Relaxed structures: R-3m SrNiF6(11-20) on Fm-3m Na2S(111)

2 cells of SrNiF6(11-20) on 3 of Na2S(111), with [1-10-1] along [10-1]; the film is strained by +4.0% and −2.5% in the plane and −0.1% along its normal. The learned potential PET-MAD placed the film on the substrate, for up to three pairs of terminations. DFT then relaxed up to 6 Å on each side of the interface, with the rest of the substrate held and the rest of the film rigid, and the same atoms of each slab alone.

The interface (72 F, 30 Na, 12 Ni, 15 S and 12 Sr atoms), relaxed in r2SCAN+rVV10:
141
Lattice="4.5791 0 0 -2.2896 11.8969 0 0 0 53.76" pbc="T T F"
Na 2.295 1.322 7.377
Na 0.005 5.288 7.377
Na 2.295 9.253 7.377
S 0.008 2.645 8.23
S 2.297 6.611 8.23
S 0.008 10.576 8.23
Na 0.011 0.006 9.207
Na 2.301 3.972 9.207
Na 0.011 7.937 9.207
Na -0.006 2.64 11.059
Na 2.284 6.606 11.059
Na -0.006 10.572 11.059
S 0 0 11.991
S 2.29 3.966 11.991
S 0 7.931 11.991
Na 2.29 1.322 12.925
Na 0 5.287 12.925
Na 2.29 9.253 12.925
Na 0 0 14.795
Na 2.29 3.966 14.795
Na 0 7.931 14.795
S 2.29 1.322 15.729
S 0 5.287 15.729
S 2.29 9.253 15.729
Na 0 2.644 16.664
Na 2.29 6.609 16.664
Na 0 10.575 16.664
Na 2.29 1.322 18.534
Na 0 5.287 18.534
Na 2.29 9.253 18.534
S 2.305 6.574 19.448
S -0.021 10.607 19.435
S -0.007 2.656 19.451
Na 0.028 7.93 20.258
Na 4.536 0.124 20.503
Na 2.274 3.745 20.783
Na 2.373 6.634 22.25
Na -0.095 10.5 22.199
S 0.093 7.965 22.947
S 2.168 11.563 23.252
S 2.259 4.254 23.642
Na -0.066 2.736 24.203
Na 2.353 8.829 24.702
Na 2.107 0.569 24.784
Na 0.186 6.051 24.853
F 4.099 1.022 25.677
F 2.699 6.821 25.764
F 1.527 2.463 25.946
F 0.289 8.199 26.047
F 1.447 0.01 26.849
F -1.745 9.207 27.015
Ni 0.469 1.529 27.144
F -0.08 5.725 27.072
Ni -0.921 7.456 27.188
F -0.421 3.09 27.277
Sr 2.022 4.414 27.65
Sr 0.716 10.265 27.755
F 3.953 0.614 28.251
F 2.45 6.774 28.321
F 1.54 2.076 28.522
F 0.058 8.048 28.58
F 3.097 3.827 29.736
F 0.767 5.11 29.706
F 1.958 9.723 29.729
F -0.4 11.095 29.715
F 0.034 0.16 30.919
F 0.35 2.847 30.943
F -1.078 6.125 30.903
Sr 2.482 1.517 30.99
Ni -0.359 4.486 30.957
Sr 1.341 7.435 30.988
F -0.773 8.817 30.97
Ni -1.514 10.435 30.965
F 3.066 3.896 32.178
F 0.777 5.104 32.18
F 1.921 9.844 32.178
F -0.368 11.052 32.18
F 3.641 0.92 33.247
F 1.352 2.129 33.248
F 2.496 6.869 33.247
F 0.207 8.077 33.248
Ni 0.205 1.525 34.472
F -0.474 3.171 34.471
Sr 1.923 4.499 34.472
F -0.26 5.828 34.473
Ni -0.939 7.474 34.472
F -1.619 9.12 34.471
Sr 0.778 10.448 34.472
F -1.404 11.776 34.473
F 3.638 0.921 35.697
F 1.349 2.129 35.698
F 2.494 6.87 35.697
F 0.205 8.078 35.698
F 3.068 3.895 36.766
F 0.779 5.103 36.767
F 1.924 9.843 36.766
F -0.365 11.051 36.767
F 0.098 0.197 37.99
Sr 2.495 1.525 37.991
F 0.313 2.853 37.992
Ni -0.367 4.499 37.991
F -1.046 6.145 37.99
Sr 1.351 7.474 37.991
F -0.832 8.802 37.992
Ni -1.512 10.448 37.991
F 3.066 3.896 39.215
F 0.777 5.104 39.217
F 1.921 9.844 39.215
F -0.368 11.052 39.217
F 3.641 0.92 40.284
F 1.352 2.129 40.286
F 2.496 6.869 40.284
F 0.207 8.077 40.286
Ni 0.202 1.531 41.499
F -0.498 3.161 41.5
Sr 1.916 4.502 41.549
F -0.241 5.85 41.523
Ni -0.943 7.479 41.499
F -1.643 9.11 41.5
Sr 0.771 10.451 41.549
F -1.386 11.799 41.523
F 3.648 0.924 42.728
F 1.322 2.15 42.737
F 2.503 6.873 42.728
F 0.178 8.098 42.737
F 3.116 3.859 43.865
F 0.758 5.144 43.89
F 1.971 9.807 43.865
F -0.386 11.093 43.89
Sr 2.492 1.538 44.917
Sr 1.347 7.487 44.917
Ni -0.369 4.508 45.148
Ni -1.514 10.456 45.148
F 0.003 0.172 45.156
F 0.404 2.896 45.185
F -1.141 6.121 45.156
F -0.741 8.844 45.185
F 3.092 3.836 46.329
F 1.948 9.784 46.329
F 0.717 5.188 46.35
F -0.428 11.137 46.35

The strained slab of R-3m SrNiF6(11-20) alone (72 F, 12 Ni and 12 Sr atoms), relaxed in r2SCAN+rVV10:
96
Lattice="4.5791 0 0 -2.2896 11.8969 0 0 0 33.6" pbc="T T F"
F 3.68 0.842 6.729
F 1.284 2.224 6.718
F 2.534 6.79 6.729
F 0.138 8.172 6.719
Ni 0.201 1.527 7.912
F -0.587 3.13 7.908
F -0.155 5.873 7.882
Ni -0.945 7.475 7.913
F -1.733 9.079 7.907
F -1.3 11.821 7.881
Sr 1.915 4.501 8.115
Sr 0.77 10.449 8.114
F 3.683 0.86 9.178
F 1.317 2.182 9.17
F 2.537 6.809 9.179
F 0.172 8.13 9.169
F 3.07 3.893 10.309
F 0.747 5.111 10.306
F 1.926 9.841 10.309
F -0.398 11.06 10.306
F 0.074 0.178 11.538
Sr 2.486 1.523 11.457
F 0.318 2.868 11.526
Ni -0.377 4.497 11.537
F -1.071 6.127 11.538
Sr 1.341 7.471 11.457
F -0.827 8.816 11.525
Ni -1.522 10.446 11.537
F 3.058 3.889 12.746
F 0.77 5.097 12.748
F 1.914 9.837 12.746
F -0.375 11.046 12.748
F 3.634 0.914 13.815
F 1.345 2.122 13.817
F 2.489 6.862 13.815
F 0.2 8.071 13.817
Ni 0.198 1.519 15.041
F -0.481 3.165 15.04
Sr 1.916 4.493 15.041
F -0.267 5.821 15.042
Ni -0.947 7.467 15.041
F -1.626 9.113 15.04
Sr 0.771 10.441 15.041
F -1.412 11.77 15.042
F 3.631 0.915 16.265
F 1.342 2.123 16.267
F 2.486 6.863 16.265
F 0.197 8.071 16.267
F 3.061 3.888 17.334
F 0.772 5.096 17.336
F 1.916 9.837 17.334
F -0.373 11.045 17.336
F 0.091 0.19 18.558
Sr 2.488 1.519 18.56
F 0.306 2.847 18.56
Ni -0.374 4.493 18.56
F -1.054 6.139 18.558
Sr 1.343 7.467 18.56
F -0.839 8.796 18.56
Ni -1.519 10.441 18.56
F 3.058 3.889 19.784
F 0.77 5.097 19.786
F 1.914 9.837 19.784
F -0.375 11.046 19.786
F 3.634 0.914 20.853
F 1.345 2.122 20.854
F 2.489 6.862 20.853
F 0.2 8.071 20.854
Ni 0.195 1.525 22.068
F -0.505 3.155 22.069
Sr 1.909 4.496 22.117
F -0.248 5.844 22.092
Ni -0.95 7.473 22.068
F -1.65 9.103 22.069
Sr 0.764 10.444 22.117
F -1.393 11.792 22.092
F 3.64 0.918 23.296
F 1.315 2.143 23.305
F 2.496 6.866 23.296
F 0.17 8.092 23.305
F 3.109 3.853 24.434
F 1.964 9.801 24.434
F 0.751 5.138 24.458
F -0.394 11.086 24.458
Sr 2.485 1.532 25.486
Sr 1.34 7.48 25.486
F -0.004 0.166 25.724
Ni -0.377 4.502 25.717
F -1.149 6.114 25.724
Ni -1.522 10.45 25.717
F 0.397 2.889 25.754
F -0.748 8.838 25.754
F 3.085 3.829 26.898
F 0.71 5.182 26.919
F 1.94 9.778 26.898
F -0.435 11.13 26.919
